Relaxed structures: Pm-3m LaAlO3(100) on I4/mmm Ba4As2O(001)

4 cells of LaAlO3(100) on 2 of Ba4As2O(001), with [001] along [1-10]; the film is strained by −3.8% and −3.8% in the plane and +3.1% along its normal. The learned potential PET-MAD placed the film on the substrate, for up to three pairs of terminations. DFT then relaxed up to 6 Å on each side of the interface, with the rest of the substrate held and the rest of the film rigid, and the same atoms of each slab alone.

The interface (20 Al, 12 As, 24 Ba, 20 La and 66 O atoms), relaxed in r2SCAN+rVV10:
142
Lattice="5.1361 5.1361 0 -5.1361 5.1361 0 0 0 60.48" pbc="T T F"
Ba 0.001 0.014 7.827
Ba 0.001 5.15 7.827
As 2.565 2.566 8.559
As 2.565 7.702 8.559
O 0.003 0.004 10.391
O 0.003 5.14 10.391
Ba -0.003 2.574 10.806
Ba -2.571 5.139 10.803
Ba 2.565 5.139 10.803
Ba -0.003 7.71 10.806
As -2.568 2.568 13.297
As 2.568 2.568 13.297
Ba 0 0 13.975
Ba 0 5.136 13.975
Ba -2.568 2.568 16.557
Ba 2.568 2.568 16.557
As 0 0 17.235
As 0 5.136 17.235
O -2.568 2.568 19.576
Ba 0 2.568 19.576
O 2.568 2.568 19.576
Ba -2.568 5.136 19.576
Ba 2.568 5.136 19.576
Ba 0 7.704 19.576
As 0 0 21.918
As 0 5.136 21.918
Ba -2.568 2.568 22.596
Ba 2.568 2.568 22.596
Ba 0 0 25.178
Ba 0 5.136 25.178
As -2.568 2.568 25.856
As 2.568 2.568 25.856
O -0.077 5.126 27.766
Ba 0.189 2.555 27.908
Ba 2.449 5.186 28.254
Ba -0.12 7.674 28.269
O -0.049 0.06 28.412
Ba -2.505 4.869 28.513
As -2.607 7.624 30.276
As 1.997 7.416 31.03
Ba -0.278 0.644 31.079
Ba 1.588 4.18 32.792
La -1.218 6.865 33.041
O -3.594 6.468 33.139
O -0.897 9.2 33.118
La -3.617 4.094 33.386
O 0.255 5.36 34.713
Al 1.475 1.536 34.985
Al 4.083 4.138 35.011
O -2.213 5.379 34.993
O 0.244 7.849 34.983
O -2.323 7.942 35.035
O -2.382 2.873 35.082
O 0.225 2.806 35.198
Al -0.987 4.078 35.246
O 2.814 5.392 35.193
Al 1.545 6.612 35.224
O -4.802 5.28 35.286
La -1.001 1.484 36.989
La 1.584 4.03 37.032
O 1.455 6.621 37.05
La -1.071 6.684 37.039
La -3.618 4.1 37.097
O -1.001 4.157 37.063
O -3.543 6.649 37.066
O -1.033 9.156 37.061
O 0.11 0.367 38.989
O -2.172 2.649 38.962
O 0.397 2.938 39.007
Al -1.023 4.082 39.02
O -2.462 5.216 39.027
O 2.676 5.217 39.002
O 0.101 5.514 39.037
Al -3.6 6.648 39.023
Al 1.531 6.638 39.016
O -2.173 7.787 39.025
O 0.399 8.077 39.025
Al -1.034 9.214 39.023
La -1.032 1.509 40.972
La -3.601 4.077 40.972
O -1.033 4.077 40.972
La 1.536 4.077 40.972
O -3.601 6.645 40.972
La -1.032 6.646 40.972
O 1.536 6.646 40.972
O -1.032 9.213 40.972
O -2.317 2.793 42.918
O 0.252 2.793 42.918
Al -1.033 4.077 42.918
O -4.885 5.361 42.918
O -2.317 5.361 42.918
O 0.251 5.361 42.918
O 2.82 5.361 42.918
Al -3.601 6.645 42.918
Al 1.536 6.646 42.918
O -2.317 7.929 42.918
O 0.251 7.929 42.918
Al -1.032 9.213 42.918
La -1.032 1.509 44.864
La -3.601 4.077 44.864
O -1.033 4.077 44.864
La 1.536 4.077 44.864
O -3.601 6.645 44.864
La -1.032 6.646 44.864
O 1.536 6.646 44.864
O -1.032 9.213 44.864
O -2.317 2.793 46.81
O 0.252 2.793 46.81
Al -1.033 4.077 46.81
O -4.885 5.361 46.81
O -2.317 5.361 46.81
O 0.251 5.361 46.81
O 2.82 5.361 46.81
Al -3.601 6.645 46.81
Al 1.536 6.646 46.81
O -2.317 7.929 46.81
O 0.251 7.929 46.81
Al -1.032 9.213 46.81
La -1.069 1.547 48.749
O -0.996 4.042 48.73
La 1.499 4.115 48.749
O 1.572 6.61 48.73
O 1.492 1.554 48.772
La -3.567 4.045 48.778
O 4.06 4.121 48.772
La -0.998 6.613 48.776
O -2.331 5.378 50.472
O 0.235 7.945 50.472
O -2.275 2.753 50.639
O 0.295 5.319 50.639
Al -3.567 6.61 50.624
Al -0.999 9.178 50.624
O 0.283 2.761 50.777
Al -1.113 4.159 50.806
O 2.853 5.331 50.778
Al 1.455 6.727 50.806
O 0.223 0.253 51.081
O 2.789 2.823 51.083
La -1.23 1.712 52.5
La 1.337 4.281 52.501
O -0.887 3.931 52.689
O 1.681 6.498 52.689

The strained slab of Pm-3m LaAlO3(100) alone (20 Al, 20 La and 60 O atoms), relaxed in r2SCAN+rVV10:
100
Lattice="5.1361 5.1361 0 -5.1361 5.1361 0 0 0 33.6" pbc="T T F"
O -3.453 6.479 6.971
O -0.89 9.043 6.971
La -3.798 4.252 7.209
La -1.23 6.82 7.204
O -2.36 2.814 8.632
O 0.153 5.437 8.66
Al 1.428 1.596 8.854
Al 3.993 4.162 8.854
O -2.337 5.309 8.911
O 0.28 7.927 8.911
O -4.894 5.348 9.021
O -2.277 7.867 9.032
Al -1.029 4.047 9.078
Al 1.543 6.619 9.078
O 0.234 2.843 9.184
O 2.747 5.356 9.184
La -1.023 1.477 10.902
La 1.541 4.049 10.92
La -3.661 4.115 10.942
O -1.106 4.118 10.925
O 1.472 6.695 10.925
O -3.593 6.611 10.965
La -1.092 6.682 10.954
O -1.021 9.183 10.965
Al 1.509 1.511 12.908
O 0.079 2.652 12.892
O -2.49 2.944 12.887
O 2.651 2.939 12.899
Al -1.06 4.079 12.9
Al 4.078 4.081 12.908
O -4.767 5.221 12.907
O 0.373 5.216 12.873
O -2.195 5.51 12.927
O 2.937 5.511 12.892
Al 1.51 6.65 12.9
O 0.08 7.784 12.927
La -1.058 1.512 14.858
O 1.51 1.512 14.858
La -3.626 4.08 14.858
O -1.058 4.08 14.858
La 1.51 4.08 14.858
O 4.078 4.08 14.858
La -1.058 6.648 14.858
O 1.51 6.648 14.858
O 0.226 0.228 16.805
Al 1.51 1.512 16.805
O -2.342 2.796 16.805
O 0.226 2.796 16.805
O 2.794 2.796 16.805
Al -1.058 4.08 16.805
Al 4.078 4.08 16.805
O -2.342 5.364 16.805
O 0.226 5.364 16.805
O 2.794 5.364 16.805
Al 1.51 6.648 16.805
O 0.226 7.932 16.805
La -1.058 1.512 18.751
O 1.51 1.512 18.751
La -3.626 4.08 18.751
O -1.058 4.08 18.751
La 1.51 4.08 18.751
O 4.078 4.08 18.751
La -1.058 6.648 18.751
O 1.51 6.648 18.751
O 0.226 0.228 20.697
Al 1.51 1.512 20.697
O -2.342 2.796 20.697
O 0.226 2.796 20.697
O 2.794 2.796 20.697
Al -1.058 4.08 20.697
Al 4.078 4.08 20.697
O -2.342 5.364 20.697
O 0.226 5.364 20.697
O 2.794 5.364 20.697
Al 1.51 6.648 20.697
O 0.226 7.932 20.697
La -1.095 1.549 22.636
O -1.022 4.044 22.617
La 1.473 4.117 22.635
O 1.546 6.612 22.617
O 1.466 1.556 22.659
La -3.592 4.047 22.664
O 4.034 4.124 22.659
La -1.024 6.615 22.663
O -2.357 5.381 24.358
O 0.209 7.947 24.358
O -2.301 2.756 24.525
O 0.269 5.322 24.525
Al -3.592 6.613 24.51
Al -1.025 9.181 24.51
O 0.257 2.763 24.664
Al -1.139 4.162 24.692
O 2.827 5.333 24.664
Al 1.429 6.73 24.692
O 0.197 0.256 24.967
O 2.763 2.826 24.969
La -1.256 1.715 26.386
La 1.312 4.283 26.387
O -0.913 3.933 26.576
O 1.655 6.501 26.575

The interface (20 Al, 12 As, 24 Ba, 20 La and 66 O atoms), relaxed in r2SCAN+rVV10:
142
Lattice="5.1361 5.1361 0 -5.1361 5.1361 0 0 0 60.48" pbc="T T F"
Ba 0.001 0.014 7.819
Ba 0.001 5.15 7.819
As 2.565 2.566 8.551
As 2.565 7.702 8.551
O 0.003 0.004 10.383
O 0.003 5.14 10.383
Ba -0.003 2.574 10.798
Ba -2.571 5.139 10.795
Ba 2.565 5.139 10.795
Ba -0.003 7.71 10.798
As -2.568 2.568 13.288
As 2.568 2.568 13.288
Ba 0 0 13.967
Ba 0 5.136 13.967
Ba -2.568 2.568 16.549
Ba 2.568 2.568 16.549
As 0 0 17.227
As 0 5.136 17.227
O -2.568 2.568 19.568
Ba 0 2.568 19.568
O 2.568 2.568 19.568
Ba -2.568 5.136 19.568
Ba 2.568 5.136 19.568
Ba 0 7.704 19.568
As 0 0 21.91
As 0 5.136 21.91
Ba -2.568 2.568 22.588
Ba 2.568 2.568 22.588
Ba 0 0 25.17
Ba 0 5.136 25.17
As -2.568 2.568 25.848
As 2.568 2.568 25.848
Ba -0.209 2.584 27.975
Ba 0.198 7.724 28.103
O 0.039 5.175 28.164
O -0.004 0.072 28.286
Ba 2.572 4.825 28.418
Ba -2.552 5.234 28.426
As 2.595 7.621 30.334
As -2.323 7.543 30.996
Ba -0.135 0.588 31.184
Ba 0.093 5.555 31.199
Al -2.791 6.041 33.358
O -3.954 4.716 33.46
O 3.722 4.769 33.464
O -1.333 4.968 33.46
O 0.829 7.197 33.48
Al -0.103 8.688 33.545
O 1.044 2.159 33.618
O -1.54 2.277 33.63
Al -0.197 3.499 33.645
O 1.165 4.708 33.571
Al 2.362 6.084 33.561
La -0.185 0.947 35.387
La -2.748 3.533 35.394
La 2.34 3.533 35.435
O -2.635 6.157 35.362
O -0.279 8.572 35.386
O -0.223 3.526 35.504
La -0.16 6.044 35.469
O 2.389 6.082 35.464
O -4.168 4.928 37.31
O -1.324 2.08 37.427
O 1.241 2.357 37.39
Al -0.194 3.501 37.422
O -1.617 4.655 37.408
O 3.533 4.65 37.407
O 0.973 4.921 37.412
Al -2.742 6.086 37.395
Al 2.395 6.083 37.406
O -1.324 7.22 37.439
O 1.239 7.508 37.38
Al -0.191 8.641 37.404
La -0.183 0.94 39.357
La -2.751 3.508 39.357
O -0.183 3.508 39.357
La 2.385 3.508 39.357
O -2.751 6.077 39.357
La -0.183 6.077 39.357
O 2.385 6.077 39.357
O -0.183 8.645 39.357
O -1.467 2.224 41.303
O 1.101 2.224 41.303
Al -0.183 3.508 41.303
O -4.035 4.793 41.303
O -1.467 4.793 41.303
O 1.101 4.793 41.303
O 3.669 4.793 41.303
Al -2.751 6.077 41.303
Al 2.385 6.077 41.303
O -1.467 7.361 41.303
O 1.101 7.361 41.303
Al -0.183 8.645 41.303
La -0.183 0.94 43.249
La -2.751 3.508 43.249
O -0.183 3.508 43.249
La 2.385 3.508 43.249
O -2.751 6.077 43.249
La -0.183 6.077 43.249
O 2.385 6.077 43.249
O -0.183 8.645 43.249
O -1.467 2.224 45.195
O 1.101 2.224 45.195
Al -0.183 3.508 45.195
O -4.035 4.793 45.195
O -1.467 4.793 45.195
O 1.101 4.793 45.195
O 3.669 4.793 45.195
Al -2.751 6.077 45.195
Al 2.385 6.077 45.195
O -1.467 7.361 45.195
O 1.101 7.361 45.195
Al -0.183 8.645 45.195
La -0.192 0.951 47.121
La -2.745 3.504 47.12
O -0.204 3.488 47.13
La 2.369 3.525 47.14
O -2.691 6.136 47.135
La -0.17 6.065 47.139
O 2.406 6.098 47.131
O -0.242 8.585 47.135
O -4.027 4.784 48.849
O 1.11 4.784 48.994
O -1.472 2.23 49.123
O 1.081 2.211 49.084
Al -0.156 3.536 49.129
O -1.466 4.787 49.087
O 3.682 4.812 49.086
Al 2.358 6.05 49.128
Al -2.755 6.073 49.07
O 1.105 7.359 49.088
Al -0.18 8.648 49.07
O -1.475 7.368 49.269
La -0.179 0.938 50.86
La -2.76 3.518 50.857
O -2.958 5.872 50.973
O 0.023 8.851 50.975
O -0.177 3.516 51.143
O 2.379 6.072 51.144
La 2.479 3.419 51.181
La -0.282 6.179 51.178
O -1.471 7.367 52.555

The strained slab of Pm-3m LaAlO3(100) alone (20 Al, 20 La and 60 O atoms), relaxed in r2SCAN+rVV10:
100
Lattice="5.1361 5.1361 0 -5.1361 5.1361 0 0 0 33.6" pbc="T T F"
O 1.321 2.272 7.244
O 3.637 4.588 7.244
O -1.386 4.98 7.245
O 0.929 7.295 7.244
O -1.443 2.216 7.293
Al -0.142 3.517 7.321
Al 2.392 6.051 7.321
Al -2.819 5.976 7.399
Al -0.067 8.727 7.399
O -4.011 4.784 7.538
O 1.125 4.784 7.471
La -0.182 0.955 9.221
O -0.209 3.45 9.238
La -2.704 3.476 9.22
La 2.362 3.546 9.229
La -0.113 6.022 9.23
O 2.459 6.118 9.238
O -2.598 6.197 9.216
O -0.288 8.507 9.216
O -4.014 4.787 11.075
O -1.439 2.212 11.236
O 1.119 2.211 11.183
Al -0.167 3.491 11.207
O -1.454 4.771 11.182
O 1.122 4.787 11.159
O 3.698 4.79 11.183
Al -2.713 6.081 11.184
Al 2.417 6.076 11.207
O 1.138 7.363 11.182
Al -0.172 8.622 11.184
O -1.439 7.348 11.29
La -0.159 0.932 13.135
La -2.727 3.5 13.135
O -0.159 3.499 13.135
La 2.409 3.5 13.135
O -2.727 6.068 13.135
La -0.159 6.068 13.135
O 2.409 6.068 13.135
O -0.159 8.636 13.135
O -1.443 2.216 15.081
O 1.125 2.216 15.081
Al -0.159 3.499 15.081
O -4.011 4.784 15.081
O -1.443 4.784 15.081
O 1.125 4.784 15.081
O 3.693 4.784 15.081
Al -2.727 6.068 15.081
Al 2.409 6.068 15.081
O -1.443 7.352 15.081
O 1.125 7.352 15.081
Al -0.159 8.636 15.081
La -0.159 0.932 17.027
La -2.727 3.5 17.027
O -0.159 3.499 17.027
La 2.409 3.5 17.027
O -2.727 6.068 17.027
La -0.159 6.068 17.027
O 2.409 6.068 17.027
O -0.159 8.636 17.027
O -1.443 2.216 18.974
O 1.125 2.216 18.974
Al -0.159 3.499 18.974
O -4.011 4.784 18.974
O -1.443 4.784 18.974
O 1.125 4.784 18.974
O 3.693 4.784 18.974
Al -2.727 6.068 18.974
Al 2.409 6.068 18.974
O -1.443 7.352 18.974
O 1.125 7.352 18.974
Al -0.159 8.636 18.974
La -0.168 0.942 20.9
La -2.721 3.495 20.899
O -0.18 3.479 20.909
La 2.393 3.516 20.919
O -2.667 6.127 20.913
La -0.146 6.056 20.918
O 2.43 6.089 20.91
O -0.218 8.576 20.913
O -4.003 4.775 22.628
O 1.134 4.775 22.773
Al -2.731 6.064 22.849
Al -0.156 8.639 22.849
O -1.448 2.221 22.901
O 1.105 2.202 22.863
Al -0.132 3.527 22.907
O -1.442 4.779 22.866
O 3.706 4.803 22.865
Al 2.382 6.041 22.907
O 1.129 7.35 22.867
O -1.451 7.359 23.048
La -0.155 0.929 24.639
La -2.736 3.51 24.636
O -2.935 5.863 24.752
O 0.046 8.842 24.753
O -0.153 3.507 24.921
O 2.403 6.063 24.923
La 2.503 3.41 24.96
La -0.258 6.17 24.957
O -1.447 7.358 26.334

The interface (20 Al, 12 As, 24 Ba, 20 La and 66 O atoms), relaxed in r2SCAN+rVV10:
142
Lattice="5.1361 5.1361 0 -5.1361 5.1361 0 0 0 57.6" pbc="T T F"
Ba 0.001 0.014 6.536
Ba 0.001 5.15 6.536
As 2.565 2.566 7.269
As 2.565 7.702 7.269
O 0.003 0.004 9.1
O 0.003 5.14 9.1
Ba -0.003 2.574 9.516
Ba -2.571 5.139 9.512
Ba 2.565 5.139 9.512
Ba -0.003 7.71 9.516
As -2.568 2.568 12.006
As 2.568 2.568 12.006
Ba 0 0 12.685
Ba 0 5.136 12.685
Ba -2.568 2.568 15.266
Ba 2.568 2.568 15.266
As 0 0 15.945
As 0 5.136 15.945
O -2.568 2.568 18.286
Ba 0 2.568 18.286
O 2.568 2.568 18.286
Ba -2.568 5.136 18.286
Ba 2.568 5.136 18.286
Ba 0 7.704 18.286
As 0 0 20.627
As 0 5.136 20.627
Ba -2.568 2.568 21.306
Ba 2.568 2.568 21.306
Ba 0 0 23.887
Ba 0 5.136 23.887
As -2.568 2.568 24.566
As 2.568 2.568 24.566
O -5.09 5.115 26.719
Ba -0.205 2.547 26.918
Ba 2.613 4.912 26.879
Ba -2.538 5.392 26.977
Ba 0.28 7.704 26.995
O 0.036 5.116 27.216
As 2.565 2.626 29.318
As -2.505 2.546 29.42
Ba -0.004 10.245 29.74
Ba 0.122 5.004 29.795
O -4.412 4.699 31.899
La -3.04 3.328 32.996
O -0.246 3.138 33.402
O 2.319 5.678 33.422
O -2.544 5.741 33.533
O -0.31 7.988 33.536
La -0.327 0.64 33.561
La 2.414 3.023 33.585
La -0.163 5.607 33.746
O -3.893 4.199 35.276
O 0.93 1.658 35.404
O 1.241 4.201 35.416
O 3.788 4.514 35.416
O -1.642 1.952 35.51
Al -0.239 3.08 35.461
Al -2.771 5.631 35.451
Al 2.367 5.681 35.455
Al -0.191 8.215 35.453
O -1.305 4.541 35.589
O 0.904 6.75 35.584
O -1.658 7.1 35.597
La -2.78 3.087 37.404
O -0.175 3.078 37.432
O -2.843 5.623 37.42
O 2.364 5.62 37.432
O -0.179 8.283 37.421
La -0.223 0.53 37.465
La 2.354 3.091 37.454
La -0.217 5.661 37.498
O -1.497 1.804 39.393
O 1.071 1.804 39.393
Al -0.213 3.088 39.393
O -4.064 4.372 39.393
O -1.497 4.372 39.393
O 1.071 4.372 39.393
O 3.64 4.372 39.393
Al -2.781 5.656 39.393
Al 2.356 5.656 39.393
O -1.496 6.94 39.393
O 1.071 6.94 39.393
Al -0.213 8.224 39.393
La -0.213 0.52 41.339
La -2.781 3.088 41.339
O -0.213 3.088 41.339
La 2.356 3.088 41.339
O -2.781 5.656 41.339
La -0.212 5.656 41.339
O 2.356 5.656 41.339
O -0.213 8.224 41.339
O -1.497 1.804 43.285
O 1.071 1.804 43.285
Al -0.213 3.088 43.285
O -4.064 4.372 43.285
O -1.497 4.372 43.285
O 1.071 4.372 43.285
O 3.64 4.372 43.285
Al -2.781 5.656 43.285
Al 2.356 5.656 43.285
O -1.496 6.94 43.285
O 1.071 6.94 43.285
Al -0.213 8.224 43.285
La -0.213 0.52 45.231
La -2.781 3.088 45.231
O -0.213 3.088 45.231
La 2.356 3.088 45.231
O -2.781 5.656 45.231
La -0.212 5.656 45.231
O 2.356 5.656 45.231
O -0.213 8.224 45.231
Al -0.204 3.095 47.146
O -4.063 4.37 47.064
O 1.073 4.37 47.117
Al 2.348 5.647 47.146
O -1.495 1.802 47.19
O 1.079 1.812 47.166
O -1.487 4.377 47.167
O 3.63 4.364 47.166
Al -2.793 5.643 47.17
O 1.065 6.93 47.166
Al -0.2 8.235 47.17
O -1.495 6.938 47.263
La -0.264 0.572 49.115
La -2.73 3.039 49.113
O -0.165 3.134 49.105
La 2.329 3.116 49.123
O -2.904 5.53 49.123
La -0.188 5.633 49.121
O 2.308 5.608 49.106
O -0.088 8.346 49.123
O -1.495 6.939 50.812
O -1.496 1.803 50.887
Al -2.69 5.746 50.939
Al -0.302 8.135 50.938
Al -0.23 3.071 51.02
Al 2.373 5.674 51.019
O 1.014 1.612 51.099
O -1.69 4.312 51.099
O 1.072 4.372 51.057
O 3.832 4.429 51.098
O 1.13 7.133 51.099

The strained slab of Pm-3m LaAlO3(100) alone (20 Al, 20 La and 60 O atoms), relaxed in r2SCAN+rVV10:
100
Lattice="5.1361 5.1361 0 -5.1361 5.1361 0 0 0 33.6" pbc="T T F"
O -4.002 4.335 7.247
La -0.082 0.412 8.582
La -2.813 3.145 8.642
O -0.138 3.028 8.652
O 2.44 5.606 8.652
O -2.519 5.835 8.832
O -0.367 7.988 8.832
La 2.399 3.068 8.907
La -0.168 5.636 8.947
O -4.16 4.492 10.543
Al -0.171 3.013 10.683
O -1.582 4.167 10.676
O 0.99 4.478 10.693
Al -2.709 5.619 10.731
Al 2.455 5.639 10.684
O 1.301 7.05 10.676
Al -0.152 8.177 10.731
O -1.25 1.582 10.776
O 1.309 1.939 10.764
O 3.529 4.159 10.764
O -1.258 6.726 10.954
La -0.141 0.472 12.69
La -2.692 3.023 12.696
La 2.433 3.034 12.715
O -0.135 3.062 12.684
O -2.762 5.544 12.68
La -0.124 5.591 12.74
O 2.405 5.602 12.684
O -0.076 8.23 12.68
O -1.419 1.75 14.647
O 1.149 1.75 14.647
Al -0.135 3.034 14.647
O -3.987 4.318 14.647
O -1.419 4.318 14.647
O 1.149 4.318 14.647
O 3.717 4.318 14.647
Al -2.703 5.602 14.647
Al 2.433 5.602 14.647
O -1.419 6.886 14.647
O 1.149 6.886 14.647
Al -0.135 8.17 14.647
La -0.135 0.466 16.593
La -2.703 3.034 16.593
O -0.135 3.034 16.593
La 2.433 3.034 16.593
O -2.703 5.602 16.593
La -0.135 5.602 16.593
O 2.433 5.602 16.593
O -0.135 8.17 16.593
O -1.419 1.75 18.539
O 1.149 1.75 18.539
Al -0.135 3.034 18.539
O -3.987 4.318 18.539
O -1.419 4.318 18.539
O 1.149 4.318 18.539
O 3.717 4.318 18.539
Al -2.703 5.602 18.539
Al 2.433 5.602 18.539
O -1.419 6.886 18.539
O 1.149 6.886 18.539
Al -0.135 8.17 18.539
La -0.135 0.466 20.485
La -2.703 3.034 20.485
O -0.135 3.034 20.485
La 2.433 3.034 20.485
O -2.703 5.602 20.485
La -0.135 5.602 20.485
O 2.433 5.602 20.485
O -0.135 8.17 20.485
O -3.985 4.316 22.318
O -1.418 1.748 22.444
O 1.156 1.759 22.42
Al -0.127 3.041 22.4
O -1.409 4.324 22.421
O 1.15 4.316 22.371
O 3.708 4.311 22.421
Al -2.715 5.589 22.424
Al 2.425 5.593 22.4
O 1.143 6.876 22.421
Al -0.122 8.182 22.424
O -1.418 6.884 22.517
La -0.186 0.519 24.369
La -2.652 2.985 24.367
O -0.087 3.08 24.36
La 2.406 3.063 24.377
O -2.827 5.476 24.377
La -0.11 5.579 24.375
O 2.386 5.554 24.36
O -0.011 8.293 24.377
O -1.418 1.749 26.141
O -1.418 6.886 26.067
Al -2.613 5.692 26.193
Al -0.224 8.081 26.192
Al -0.153 3.017 26.274
O 1.15 4.318 26.311
Al 2.451 5.62 26.274
O 1.092 1.559 26.354
O -1.612 4.259 26.354
O 3.909 4.376 26.352
O 1.208 7.08 26.353
